Relaxed structures from a DFT study of interstitial H in amorphous In-Ga-Sn oxide (In:Ga:Sn = 4:1:1)

They can include metastable forms and reference structures, such as a clean host or a free molecule. Learned potentials proposed many of the starting structures, and made any amorphous part.

A periodic cell (Ga10HIn40O95Sn10, charge -1), relaxed in HSE06:
156
Lattice="12.6708 0 0 0 12.6708 0 0 0 12.6708" pbc="T T T"
O 8.004 6.06 0.032
O 10.568 10.473 0.042
O 2.925 1.601 0.154
In 12.654 4.205 0.203
In 9.919 7.064 0.198
In 0.537 7.551 0.239
In 1.787 10.488 0.169
O 7.833 1.307 0.272
Ga 3.54 3.357 0.322
O 5.297 6.296 0.304
In 9.591 2.483 0.512
Sn 6.568 4.604 0.624
O 7.507 10.776 0.654
O 4.933 12.512 0.798
O 5.236 3.149 0.961
In 5.319 10.435 1.005
Ga 1.294 1.305 1.052
O 2.043 4.005 1.165
O 1.271 12.159 1.29
O 8.246 3.774 1.44
O 11.199 3.526 1.487
O 2.916 7.078 1.451
O 6.496 8.25 1.523
O 10.242 0.852 1.589
O 0.205 5.923 1.562
O 0.499 9.241 1.592
O 3.339 9.993 1.638
In 8.382 12.493 1.658
O 10.013 8.014 1.999
In 11.132 10.049 2.061
In 5.084 1.194 2.366
In 5.119 6.874 2.431
Sn 2.079 5.53 2.505
O 6.534 5.3 2.62
In 7.795 9.527 2.582
O 0.766 1.588 2.817
H 3.775 2.494 2.753
O 9.299 10.932 2.757
O 7.05 0.737 2.931
In 2.25 8.708 2.885
O 6.043 10.638 2.945
Ga 8.137 4.555 3.098
In 11.55 4.763 3.068
O 3.947 5.154 3.212
In 11.196 1.09 3.364
In 1.505 12.16 3.408
O 12.03 11.797 3.549
O 3.672 12.597 3.547
O 9.603 5.492 3.626
O 0.891 4.564 3.832
O 4.349 8.239 3.858
O 1.843 6.97 3.972
Sn 10.05 7.535 4.045
O 11.082 9.254 4.041
Ga 4.636 3.697 4.132
O 11.813 6.578 4.114
O 8.122 8.209 4.121
In 4.471 10.625 4.186
O 2.177 10.299 4.345
O 5.556 2.103 4.444
O 11.536 2.943 4.426
O 8.206 3.335 4.448
Ga 7.496 1.601 4.476
O 9.443 0.911 4.58
In 1.115 2.695 4.664
O 3.161 3.035 5.192
In 10.974 10.9 5.225
O 1.577 0.675 5.27
In 3.854 0.969 5.419
Sn 0.565 6.211 5.405
In 9.932 3.711 5.652
O 5.358 4.644 5.674
In 4.672 7.704 5.816
O 5.957 9.453 5.869
O 4.508 11.719 5.974
O 9.722 7.508 6.051
In 7.831 8.486 6.166
O 11.512 0.102 6.264
O 7.516 1.114 6.282
O 1.517 4.75 6.408
O 11.548 5.062 6.448
In 1.542 9.894 6.356
O 9.255 11.192 6.502
Sn 9.492 0.568 6.565
O 1.011 7.72 6.591
O 12.204 10.03 6.615
Ga 0.537 0.411 6.845
In 3.569 4.486 6.778
O 8.585 4.852 6.813
Ga 6.787 5.1 6.815
O 6.481 6.946 6.761
O 3.412 9.155 6.821
O 10.168 2.357 7.226
O 3.793 6.533 7.322
O 4.361 1.521 7.392
O 0.992 2.113 7.449
Sn 4.967 10.389 7.394
In 10.076 6.168 7.594
O 1.493 11.738 7.66
In 6.267 0.82 7.888
In 0.169 4.039 7.913
O 8.541 8.993 8.041
O 6.626 11.447 8.12
In 2.172 7.497 8.325
O 6.041 4.895 8.518
In 11.892 9.24 8.453
Sn 8.704 10.951 8.542
O 9.055 0.284 8.574
O 11.424 7.309 8.707
In 2.819 1.891 8.751
O 3.474 3.937 8.76
O 5.465 8.931 8.755
In 5.332 6.841 8.925
O 1.33 9.339 8.894
O 1.068 5.781 8.955
O 3.946 11.136 8.989
O 11.209 4.221 9.189
In 10.282 2.232 9.279
O 6.915 2.022 9.398
O 10.553 10.486 9.369
O 9.118 6.223 9.533
Sn 2.008 11.19 9.623
O 1.216 3.19 9.921
In 8.243 8.089 9.871
O 1.881 0.536 10.004
In 5.44 3.478 9.97
O 11.669 0.909 10.084
O 3.438 6.742 10.077
Sn 2.329 4.902 10.253
In 11.771 6.054 10.322
O 7.798 10.193 10.267
In 5.608 10.364 10.299
O 4.246 1.8 10.369
O 6.55 7.154 10.581
Ga 0.556 1.634 10.678
O 5.913 12.304 10.937
In 7.679 0.882 10.98
O 9.309 2.722 11.028
In 8.716 4.79 10.953
O 0.537 11.049 11.046
In 11.22 11.657 11.03
O 9.197 12.145 11.264
O 6.817 4.067 11.389
O 3.789 4.323 11.446
O 3.201 11.302 11.439
O 0.886 5.558 11.57
Sn 4.174 0.354 11.706
O 11.561 7.678 11.717
O 10.608 5.182 11.939
O 2.011 8.573 11.9
O 8.559 8.469 11.976
O 5.249 9.105 11.982
Ga 8.762 10.422 12.008
In 3.764 7.54 12.078
O 0.234 2.102 12.427
Ga 6.793 7.581 12.437

A periodic cell (Ga10HIn40O95Sn10, charge -1), relaxed in r2SCAN:
156
Lattice="12.6708 0 0 0 12.6708 0 0 0 12.6708" pbc="T T T"
O 10.58 10.473 0.023
O 7.945 6.01 0.082
In 1.743 10.425 0.103
In 12.509 4.169 0.24
O 7.709 1.284 0.334
O 3.019 1.608 0.335
In 9.899 7.007 0.281
In 0.563 7.468 0.286
Ga 3.473 3.397 0.371
O 5.232 6.287 0.353
In 9.52 2.455 0.537
O 7.538 10.736 0.624
Sn 6.491 4.581 0.691
O 4.87 12.418 0.75
In 5.365 10.37 0.929
Ga 1.319 1.334 1.095
O 5.115 3.151 1.197
O 1.962 3.918 1.262
O 3.427 9.585 1.275
O 1.392 12.159 1.259
O 2.575 7.021 1.353
O 10.26 0.797 1.539
O 8.157 3.721 1.512
O 6.572 8.2 1.486
O 0.494 9.263 1.549
O 11.116 3.417 1.588
O 0.063 5.838 1.616
In 8.424 12.428 1.637
O 9.932 8.076 2.039
In 11.207 10.114 2.078
In 5.292 1.174 2.191
In 5.205 6.902 2.45
In 7.911 9.446 2.503
Sn 2.004 5.481 2.555
O 6.466 5.214 2.78
O 9.347 10.919 2.762
O 0.783 1.601 2.874
In 2.299 8.701 2.871
O 6.122 10.582 2.858
O 7.104 0.578 3.001
O 3.946 5.174 3.035
In 11.508 4.749 3.116
Ga 8.138 4.548 3.153
In 11.215 1.135 3.329
O 3.815 0.212 3.436
In 1.605 12.232 3.384
O 12.089 11.809 3.503
O 9.577 5.537 3.638
O 4.373 8.188 3.815
O 0.834 4.547 3.924
O 5.592 2.309 4.09
Ga 4.847 3.976 4.083
O 11.82 6.621 4.124
O 1.962 6.887 4.077
Sn 10.048 7.569 4.082
O 8.07 8.173 4.138
O 11.055 9.303 4.099
O 2.631 10.49 4.084
H 0.704 9.02 4.188
In 4.716 10.841 4.223
Ga 7.548 1.613 4.428
O 11.466 2.969 4.446
O 9.429 0.91 4.545
O 8.206 3.358 4.522
In 1.081 2.715 4.861
O 3.241 3.181 5.032
In 11.055 10.973 5.242
O 1.69 0.578 5.294
In 3.911 1.154 5.332
Sn 0.565 6.195 5.433
In 9.942 3.757 5.712
O 5.404 4.809 5.676
In 1.475 9.522 5.735
In 4.654 7.733 5.803
O 5.902 9.551 5.834
O 4.706 11.968 5.997
O 9.777 7.67 6.089
O 11.476 0.212 6.173
O 7.445 1.117 6.231
In 7.822 8.607 6.152
Sn 9.443 0.594 6.548
O 1.58 4.835 6.49
O 11.555 5.13 6.479
O 9.278 11.182 6.498
O 0.832 7.719 6.723
O 3.323 9.246 6.668
O 12.572 10.497 6.668
Ga 0.504 0.436 6.79
In 3.615 4.47 6.8
O 8.624 5 6.804
Ga 6.83 5.228 6.843
O 6.481 7.068 6.822
O 0.769 2.312 6.976
O 4.365 1.755 7.327
O 10.069 2.389 7.261
O 3.771 6.588 7.342
Sn 4.864 10.469 7.361
In 10.119 6.297 7.599
In 6.193 0.805 7.86
In 0.171 4.074 7.933
O 8.486 9.002 8.057
O 6.616 11.43 8.155
O 1.561 12.618 8.183
In 12.041 9.339 8.33
In 2.18 7.573 8.397
O 6.051 4.928 8.505
O 9.066 0.294 8.567
Sn 8.721 10.959 8.553
In 2.814 1.72 8.785
O 3.478 3.933 8.79
O 11.376 7.475 8.784
O 5.224 8.993 8.762
O 1.421 9.474 8.89
O 3.936 11.398 8.891
O 1.026 5.836 9.013
In 5.308 6.887 8.951
O 6.932 2.036 9.341
In 10.281 2.22 9.308
O 11.237 4.192 9.256
O 10.609 10.511 9.298
O 9.255 6.177 9.61
Sn 2.044 11.263 9.686
O 1.253 3.048 9.754
In 5.423 3.475 9.915
In 8.371 8.063 9.889
O 11.724 0.907 10.079
O 3.439 6.74 10.127
O 4.308 1.769 10.319
Sn 2.321 4.893 10.255
In 11.715 6.063 10.343
O 7.831 10.171 10.282
In 5.617 10.413 10.257
O 6.662 7.056 10.516
O 2.107 0.541 10.592
Ga 0.596 1.604 10.744
In 7.62 0.902 10.988
In 8.64 4.762 10.995
In 11.211 11.671 11.011
O 5.879 12.319 10.952
O 9.244 2.678 11.055
O 0.525 11.073 11.05
O 9.181 12.178 11.27
O 3.326 11.077 11.394
O 6.738 3.976 11.467
O 3.761 4.272 11.479
O 0.841 5.429 11.588
Sn 4.04 0.319 11.673
O 1.867 8.529 11.733
O 11.537 7.607 11.803
O 5.382 9.012 11.897
O 10.551 5.101 12.022
O 8.588 8.421 11.991
Ga 8.792 10.401 11.986
In 3.683 7.698 12.172
Ga 6.773 7.562 12.37
O 0.24 2.108 12.468

A periodic cell (Ga10HIn40O95Sn10, charge -1), relaxed in HSE06:
156
Lattice="12.6708 0 0 0 12.6708 0 0 0 12.6708" pbc="T T T"
O 10.573 10.482 0.015
O 7.944 6.031 0.07
In 1.748 10.434 0.118
In 12.561 4.179 0.246
O 7.755 1.284 0.289
In 9.9 7.031 0.254
In 0.563 7.492 0.311
O 3.028 1.6 0.353
Ga 3.489 3.387 0.367
O 5.233 6.296 0.36
In 9.528 2.477 0.518
O 7.523 10.75 0.612
Sn 6.5 4.596 0.685
O 4.9 12.441 0.756
In 5.349 10.384 0.933
Ga 1.325 1.323 1.099
O 5.133 3.154 1.184
O 1.992 3.938 1.264
O 3.412 9.641 1.316
O 1.386 12.157 1.279
O 2.609 7.032 1.369
O 11.117 3.483 1.528
O 8.162 3.73 1.484
O 6.563 8.219 1.49
O 10.246 0.846 1.563
O 0.105 5.848 1.612
O 0.486 9.272 1.557
In 8.427 12.447 1.607
O 9.968 8.068 2.022
In 11.181 10.081 2.072
In 5.282 1.18 2.217
In 5.215 6.895 2.454
In 7.879 9.481 2.512
Sn 2.025 5.49 2.556
O 6.502 5.25 2.731
O 9.335 10.924 2.705
O 0.78 1.595 2.875
In 2.308 8.707 2.874
O 6.094 10.595 2.863
O 7.125 0.622 2.971
Ga 8.149 4.55 3.127
In 11.51 4.756 3.099
O 3.955 5.16 3.075
In 11.202 1.11 3.348
In 1.588 12.226 3.398
O 3.808 0.214 3.455
O 12.082 11.816 3.539
O 9.582 5.553 3.588
O 4.373 8.153 3.827
O 0.837 4.548 3.91
O 5.576 2.296 4.101
Ga 4.792 3.938 4.14
O 11.808 6.614 4.129
O 1.94 6.892 4.055
Sn 10.041 7.567 4.065
O 8.088 8.212 4.126
O 11.014 9.313 4.096
O 2.618 10.489 4.091
H 0.697 9.025 4.192
In 4.689 10.847 4.221
Ga 7.571 1.61 4.427
O 11.443 2.974 4.407
O 8.231 3.353 4.49
O 9.444 0.904 4.575
In 1.067 2.713 4.83
O 3.223 3.155 5.079
O 1.683 0.584 5.299
In 11.082 10.949 5.276
In 3.886 1.128 5.361
Sn 0.563 6.195 5.412
In 9.944 3.728 5.717
O 5.391 4.753 5.721
In 1.473 9.498 5.742
In 4.655 7.754 5.816
O 5.904 9.544 5.847
O 4.686 11.941 5.991
O 9.741 7.618 6.069
In 7.813 8.577 6.145
O 11.481 0.171 6.23
O 7.462 1.111 6.227
O 1.58 4.859 6.478
O 11.545 5.118 6.467
O 9.292 11.177 6.503
Sn 9.453 0.572 6.564
O 0.861 7.691 6.711
O 3.324 9.255 6.664
O 12.56 10.419 6.687
Ga 0.507 0.482 6.803
In 3.592 4.498 6.818
O 8.617 4.967 6.802
O 6.473 7.047 6.79
O 0.696 2.35 6.913
Ga 6.825 5.214 6.862
O 10.059 2.369 7.273
O 4.372 1.682 7.356
O 3.776 6.604 7.351
Sn 4.866 10.466 7.364
In 10.112 6.276 7.59
In 6.227 0.799 7.852
In 0.176 4.095 7.913
O 8.478 8.997 8.044
O 6.604 11.429 8.142
O 1.556 12.647 8.199
In 2.171 7.563 8.396
In 12.041 9.318 8.37
O 6.056 4.946 8.533
Sn 8.718 10.944 8.542
O 9.044 0.268 8.563
In 2.864 1.704 8.83
O 3.5 3.917 8.788
O 11.393 7.438 8.771
O 5.238 8.991 8.755
O 1.417 9.46 8.92
O 3.917 11.357 8.9
O 1.056 5.82 9.004
In 5.292 6.888 8.964
O 11.259 4.205 9.243
In 10.306 2.25 9.315
O 10.604 10.496 9.298
O 6.918 2.015 9.353
O 9.201 6.187 9.569
O 1.273 3.029 9.722
Sn 2.039 11.268 9.693
In 5.444 3.474 9.927
In 8.336 8.065 9.874
O 11.714 0.922 10.106
O 3.431 6.734 10.13
Sn 2.328 4.873 10.243
In 11.73 6.063 10.349
O 7.823 10.169 10.264
In 5.614 10.399 10.257
O 4.322 1.786 10.376
O 6.629 7.101 10.524
O 2.121 0.546 10.592
Ga 0.607 1.605 10.737
O 5.867 12.302 10.947
In 7.623 0.871 10.97
O 9.259 2.713 11.037
In 8.646 4.788 10.99
O 0.527 11.09 11.05
In 11.205 11.66 10.999
O 9.18 12.16 11.249
O 3.308 11.101 11.41
O 6.744 4.016 11.46
O 3.749 4.272 11.478
O 0.841 5.403 11.558
Sn 4.051 0.315 11.691
O 11.567 7.608 11.806
O 1.884 8.532 11.778
O 5.352 9.028 11.912
O 10.538 5.152 11.983
O 8.586 8.43 11.969
Ga 8.782 10.4 11.981
In 3.688 7.676 12.166
Ga 6.771 7.575 12.381
O 0.281 2.124 12.462

A periodic cell (Ga10HIn40O95Sn10, charge -1), relaxed in r2SCAN:
156
Lattice="12.6708 0 0 0 12.6708 0 0 0 12.6708" pbc="T T T"
In 1.677 10.48 0.044
O 10.484 10.494 0.018
O 2.847 1.589 0.184
O 7.903 6.095 0.155
In 9.867 7.064 0.202
In 0.572 7.503 0.237
Ga 3.402 3.351 0.32
In 12.604 4.21 0.284
O 7.59 1.31 0.359
In 9.572 2.635 0.467
O 5.23 6.424 0.477
Sn 6.406 4.736 0.694
O 7.496 10.747 0.688
Ga 1.196 1.279 1.049
O 4.85 12.579 0.974
O 5.07 3.235 1.092
In 5.33 10.405 1.184
O 1.136 12.137 1.231
O 2.014 4.028 1.269
O 2.552 7.155 1.315
O 10.313 0.947 1.399
O 8.068 3.684 1.444
O 3.294 9.955 1.362
O 0.484 9.277 1.507
In 8.644 12.409 1.451
O 11.164 3.465 1.617
O 0.096 5.908 1.612
O 6.543 8.338 1.622
In 6.017 1.478 1.804
O 9.971 8.151 1.954
In 11.299 10.163 2.039
In 8.211 9.392 2.286
H 3.858 0.037 2.413
Sn 2.126 5.626 2.549
O 9.455 10.981 2.732
O 0.729 1.654 2.805
O 6.471 5.105 2.781
In 5.483 7.018 2.919
In 2.267 8.869 2.873
O 7.347 0.436 3.004
Ga 8.217 4.581 3.058
In 11.563 4.833 3.107
In 11.226 1.277 3.244
O 3.425 0.144 3.289
O 4.012 5.332 3.257
O 9.602 5.701 3.301
In 1.364 12.182 3.411
O 11.916 11.912 3.464
O 4.243 8.623 3.692
O 5.733 2.264 3.849
O 0.94 4.645 3.855
O 11.246 9.265 4.01
Ga 5.024 3.984 4.087
O 1.954 7.056 4.063
Sn 10.112 7.615 4.087
O 8.315 8.575 4.149
In 5.425 10.621 4.096
O 11.832 6.597 4.213
O 1.721 10.326 4.295
Ga 7.695 1.619 4.381
O 8.391 3.381 4.398
O 11.609 3.036 4.46
O 9.569 1.019 4.579
In 1.228 2.797 4.725
O 3.383 3.098 4.926
O 6.081 6.923 4.937
O 1.662 0.754 5.233
In 3.964 1.054 5.167
In 10.91 10.93 5.152
Sn 0.642 6.173 5.444
In 4.336 7.805 5.642
In 10.029 3.691 5.732
O 4.719 11.843 5.73
O 5.591 4.367 5.863
O 5.914 9.485 5.908
O 9.539 7.223 5.98
In 7.596 8.159 6.069
O 11.551 0.078 6.216
O 7.567 1.249 6.208
In 1.343 9.857 6.292
O 1.603 4.612 6.382
O 9.208 11.305 6.429
O 11.618 5.066 6.5
Sn 9.56 0.615 6.574
O 1.016 7.693 6.632
O 11.995 9.96 6.647
Ga 0.566 0.437 6.765
In 3.707 4.404 6.784
O 3.297 9.273 6.777
O 8.656 4.636 7.026
Ga 6.88 5.088 7.032
O 4.347 1.616 7.241
O 10.354 2.325 7.273
O 3.794 6.539 7.272
Sn 4.865 10.495 7.327
O 1.009 2.107 7.429
O 6.955 6.873 7.599
O 1.432 11.721 7.581
In 10.059 6.128 7.655
In 6.263 0.906 7.771
O 8.539 9.038 7.885
In 0.181 4.014 7.955
O 6.553 11.525 8.088
In 2.161 7.525 8.379
Sn 8.614 10.962 8.425
In 11.787 9.285 8.547
O 8.978 0.329 8.579
O 5.878 4.786 8.59
In 2.815 1.827 8.689
O 11.397 7.32 8.721
O 3.375 3.891 8.774
O 5.285 9.008 8.768
O 1.025 5.795 8.943
In 5.26 6.838 8.938
O 1.263 9.367 8.87
O 3.89 11.343 8.893
O 11.145 4.248 9.205
In 10.188 2.296 9.319
O 6.822 2.032 9.395
O 10.426 10.566 9.414
Sn 1.936 11.218 9.543
In 8.056 8.05 9.645
O 9.185 6.26 9.681
O 1.115 3.219 9.917
O 1.78 0.554 9.96
In 5.318 3.445 10.032
O 3.394 6.739 10.11
O 11.555 0.968 10.157
O 7.724 10.203 10.203
Sn 2.267 4.917 10.257
In 5.503 10.409 10.292
O 4.172 1.733 10.391
In 11.656 6.032 10.357
O 6.499 7.086 10.617
Ga 0.487 1.666 10.667
In 7.581 0.91 10.969
O 9.117 2.717 11.049
In 8.529 4.849 11.006
O 0.443 11.082 10.974
In 11.122 11.731 11.057
O 5.87 12.273 11.107
O 3.169 11.28 11.359
O 6.675 4.042 11.507
O 3.727 4.309 11.475
O 9.07 12.23 11.473
O 0.814 5.533 11.592
O 1.924 8.591 11.715
Sn 4.096 0.32 11.78
O 11.526 7.633 11.757
O 8.476 8.457 11.947
Ga 8.682 10.368 11.897
O 10.473 5.086 12.046
O 5.303 9.125 12.036
In 3.698 7.658 12.177
O 0.188 2.142 12.428
Ga 6.711 7.658 12.436

A periodic cell (Ga10HIn40O95Sn10, charge -1), relaxed in HSE06:
156
Lattice="12.6708 0 0 0 12.6708 0 0 0 12.6708" pbc="T T T"
O 10.492 10.499 0.001
O 7.897 6.126 0.124
In 1.69 10.482 0.059
O 2.877 1.581 0.214
In 9.862 7.093 0.164
O 7.603 1.307 0.347
Ga 3.433 3.344 0.311
In 0.036 4.199 0.3
In 0.584 7.512 0.254
O 5.231 6.436 0.432
In 9.574 2.653 0.457
Sn 6.425 4.768 0.671
O 7.5 10.757 0.69
O 4.878 12.593 0.983
Ga 1.22 1.259 1.054
O 5.109 3.251 1.053
In 5.33 10.417 1.198
O 1.128 12.126 1.246
O 2.062 4.036 1.276
O 2.578 7.159 1.33
O 10.28 0.996 1.449
O 8.082 3.705 1.419
O 3.292 9.995 1.406
O 11.176 3.546 1.525
O 0.481 9.28 1.516
In 8.637 12.423 1.466
O 0.15 5.907 1.612
O 6.529 8.353 1.621
In 6.039 1.505 1.793
O 9.964 8.144 1.936
In 11.281 10.133 2.032
In 8.209 9.385 2.278
H 3.85 0.053 2.478
Sn 2.149 5.633 2.554
O 6.518 5.192 2.702
O 9.452 10.971 2.69
O 0.704 1.643 2.796
In 5.508 7.024 2.942
In 2.283 8.865 2.88
O 7.359 0.468 3
Ga 8.219 4.594 3.037
In 11.57 4.838 3.078
O 3.363 0.212 3.308
In 11.205 1.245 3.281
O 4.024 5.303 3.278
O 9.619 5.694 3.304
In 1.339 12.157 3.41
O 11.903 11.904 3.5
O 4.242 8.589 3.718
O 5.775 2.316 3.804
O 0.948 4.639 3.841
O 1.936 7.047 4.046
O 11.197 9.267 4.007
Ga 4.953 3.931 4.137
Sn 10.103 7.601 4.078
O 8.301 8.536 4.124
In 5.435 10.588 4.111
O 11.825 6.584 4.213
O 1.712 10.315 4.297
Ga 7.681 1.648 4.385
O 11.594 3.042 4.423
O 8.402 3.396 4.378
O 9.562 1.043 4.611
In 1.216 2.777 4.653
O 6.087 6.915 4.947
O 3.363 3.036 4.958
O 1.607 0.751 5.241
In 10.932 10.911 5.191
In 3.854 0.975 5.251
Sn 0.639 6.174 5.428
In 10.024 3.678 5.726
In 4.375 7.806 5.672
O 4.675 11.789 5.727
O 5.54 4.366 5.892
O 5.925 9.478 5.92
O 9.556 7.257 5.982
In 7.605 8.149 6.063
O 7.547 1.238 6.205
O 11.531 0.07 6.262
In 1.368 9.851 6.297
O 1.594 4.628 6.367
O 9.216 11.294 6.425
O 11.607 5.05 6.5
Sn 9.536 0.605 6.583
O 1.029 7.68 6.622
O 12.029 9.938 6.65
Ga 0.544 0.44 6.801
In 3.665 4.439 6.794
O 3.31 9.265 6.778
O 8.643 4.67 6.976
Ga 6.862 5.092 7.04
O 4.328 1.524 7.277
O 10.29 2.325 7.285
O 3.79 6.55 7.283
Sn 4.867 10.48 7.342
O 1.001 2.103 7.462
In 10.059 6.131 7.636
O 6.909 6.879 7.573
O 1.427 11.713 7.587
In 6.269 0.892 7.779
In 0.191 4.022 7.946
O 8.515 9.037 7.883
O 6.546 11.516 8.069
In 2.155 7.517 8.375
Sn 8.613 10.949 8.416
In 11.802 9.26 8.541
O 8.962 0.296 8.568
O 5.893 4.794 8.62
In 2.817 1.836 8.716
O 11.394 7.303 8.733
O 3.385 3.884 8.764
O 5.29 9.01 8.774
O 1.048 5.782 8.933
In 5.258 6.839 8.947
O 1.269 9.355 8.881
O 3.881 11.297 8.913
O 11.18 4.236 9.211
In 10.219 2.311 9.332
O 6.806 2 9.41
O 10.443 10.549 9.382
Sn 1.936 11.215 9.549
O 9.129 6.258 9.612
In 8.048 8.062 9.64
O 1.772 0.548 9.94
O 1.141 3.213 9.922
In 5.332 3.436 10.04
O 3.388 6.737 10.106
O 11.556 0.971 10.177
Sn 2.276 4.912 10.249
O 7.732 10.214 10.192
In 5.514 10.399 10.298
O 4.168 1.742 10.426
In 11.66 6.027 10.368
O 6.484 7.142 10.607
Ga 0.497 1.663 10.664
In 7.591 0.894 10.97
O 9.13 2.729 11.041
In 8.528 4.872 10.982
O 0.453 11.08 10.973
In 11.128 11.706 11.026
O 5.867 12.268 11.097
O 3.149 11.316 11.38
O 9.086 12.229 11.45
O 6.687 4.075 11.488
O 3.722 4.301 11.462
O 0.817 5.518 11.577
Sn 4.116 0.318 11.798
O 11.559 7.63 11.767
O 1.944 8.593 11.756
O 8.473 8.477 11.933
Ga 8.684 10.385 11.899
O 10.421 5.159 11.979
O 5.284 9.149 12.047
In 3.708 7.648 12.173
O 0.239 2.137 12.429
Ga 6.703 7.675 12.433

A periodic cell (Ga10In40O95Sn10), relaxed in r2SCAN:
155
Lattice="12.6708 0 0 0 12.6708 0 0 0 12.6708" pbc="T T T"
In 0.456 7.409 0.247
O 7.421 1.341 0.347
O 2.927 1.544 0.291
In 9.487 2.912 0.295
In 9.671 6.897 0.264
Ga 3.467 3.302 0.422
In 0.203 4.09 0.406
O 5.151 6.477 0.562
O 7.686 6.292 0.711
O 7.418 10.858 0.662
Sn 6.369 4.764 0.821
In 5.303 10.416 0.907
O 4.808 12.465 0.993
Ga 1.27 1.152 1.063
O 3.33 9.716 1.121
O 5.064 3.259 1.303
O 1.228 12.023 1.284
O 10.184 1.192 1.395
O 11.121 3.736 1.398
O 2.111 3.977 1.424
O 2.48 7.146 1.387
In 8.594 12.523 1.4
O 8.009 3.694 1.522
O 0.451 9.239 1.503
O 0.202 5.871 1.682
O 6.271 8.643 1.688
In 5.896 1.378 1.885
O 10.106 8.029 1.962
In 11.282 10.162 2.043
In 8.246 9.309 2.062
O 9.414 10.962 2.538
Sn 2.192 5.625 2.639
O 0.769 1.611 2.789
In 2.21 8.855 2.772
O 7.297 0.381 3.025
O 6.443 5.107 2.994
In 5.612 7.163 3.001
Ga 8.196 4.528 3.142
In 11.573 4.874 3.079
In 11.188 1.217 3.219
O 4.039 5.462 3.413
O 9.623 5.566 3.532
O 11.966 11.89 3.487
In 1.444 12.191 3.48
O 4.154 8.756 3.661
O 3.654 12.379 3.668
O 8.099 8.237 3.844
O 0.933 4.694 3.915
O 5.692 2.238 3.953
Sn 10.057 7.601 4.023
O 11.097 9.316 4.02
Ga 5.111 4.051 4.128
O 11.85 6.663 4.239
O 2.034 7.077 4.189
O 1.84 10.294 4.333
Ga 7.677 1.535 4.409
O 11.592 3.042 4.367
O 8.342 3.298 4.459
O 9.579 0.958 4.578
In 4.338 10.642 4.591
In 1.207 2.811 4.691
O 3.366 3.167 4.848
O 5.799 7.054 5.054
In 3.995 1.156 5.183
O 1.644 0.819 5.258
In 11.006 10.909 5.268
Sn 0.604 6.139 5.509
In 3.827 7.522 5.493
In 10.032 3.708 5.686
O 6.08 9.865 5.724
O 9.454 7.434 5.918
In 7.423 8.24 5.902
O 5.622 4.379 5.979
O 7.571 1.193 6.243
O 4.804 12.147 6.249
O 11.598 0.055 6.282
O 1.587 4.544 6.422
O 3.518 9.47 6.412
In 1.424 9.833 6.403
O 9.276 11.321 6.444
O 11.642 5.115 6.527
Sn 9.583 0.63 6.58
O 1.313 7.635 6.616
O 12.074 9.823 6.7
Ga 0.606 0.448 6.814
In 3.684 4.239 6.808
O 8.752 4.767 6.949
Ga 6.961 5.076 7.079
O 4.244 1.942 7.246
O 10.368 2.363 7.247
O 3.791 6.462 7.37
Sn 5.107 10.396 7.39
O 0.992 2.086 7.542
In 10.114 6.345 7.501
In 6.092 0.812 7.645
O 6.913 6.886 7.556
O 1.507 11.712 7.58
O 8.451 9.12 7.711
In 0.165 3.984 8.003
O 6.644 11.499 8.297
Sn 8.699 10.965 8.419
In 2.134 7.377 8.531
O 9.102 0.321 8.596
O 11.588 7.272 8.714
In 11.908 9.274 8.674
In 2.793 1.906 8.792
O 5.537 8.872 8.769
O 1.425 9.33 8.775
O 3.569 3.997 8.909
O 6.392 4.757 8.898
O 3.978 11.096 8.945
O 1.085 5.668 8.993
In 5.256 6.705 8.994
O 6.663 1.871 9.332
In 10.156 2.223 9.317
O 11.236 4.091 9.338
In 7.884 8.03 9.331
O 10.48 10.546 9.382
O 9.224 6.368 9.462
Sn 2.016 11.19 9.535
O 1.791 0.496 9.968
O 1.276 3.135 9.973
In 5.329 3.356 10.094
O 11.566 0.961 10.211
O 3.445 6.723 10.205
O 7.868 10.034 10.232
In 5.658 10.384 10.25
Sn 2.3 4.888 10.371
In 11.377 5.915 10.385
O 4.128 1.694 10.474
In 8.089 4.957 10.525
Ga 0.51 1.624 10.685
O 6.723 6.908 10.681
O 0.411 10.943 10.842
O 8.919 2.659 10.902
In 7.533 0.895 10.965
In 11.108 11.732 11.029
O 5.854 12.195 11.164
O 3.105 11.254 11.385
O 9.043 12.212 11.475
O 6.585 4.059 11.633
O 3.731 4.276 11.598
O 0.74 5.445 11.622
O 1.781 8.471 11.689
Sn 4.087 0.255 11.819
O 11.371 7.411 11.835
O 9.81 5.052 11.854
O 5.327 9.031 11.875
Ga 8.699 10.363 11.943
In 3.623 7.76 12.328
O 8.377 8.551 12.437
O 0.277 2.047 12.469
Ga 6.644 7.662 12.508
In 1.584 10.4 12.641
O 10.551 10.458 12.625
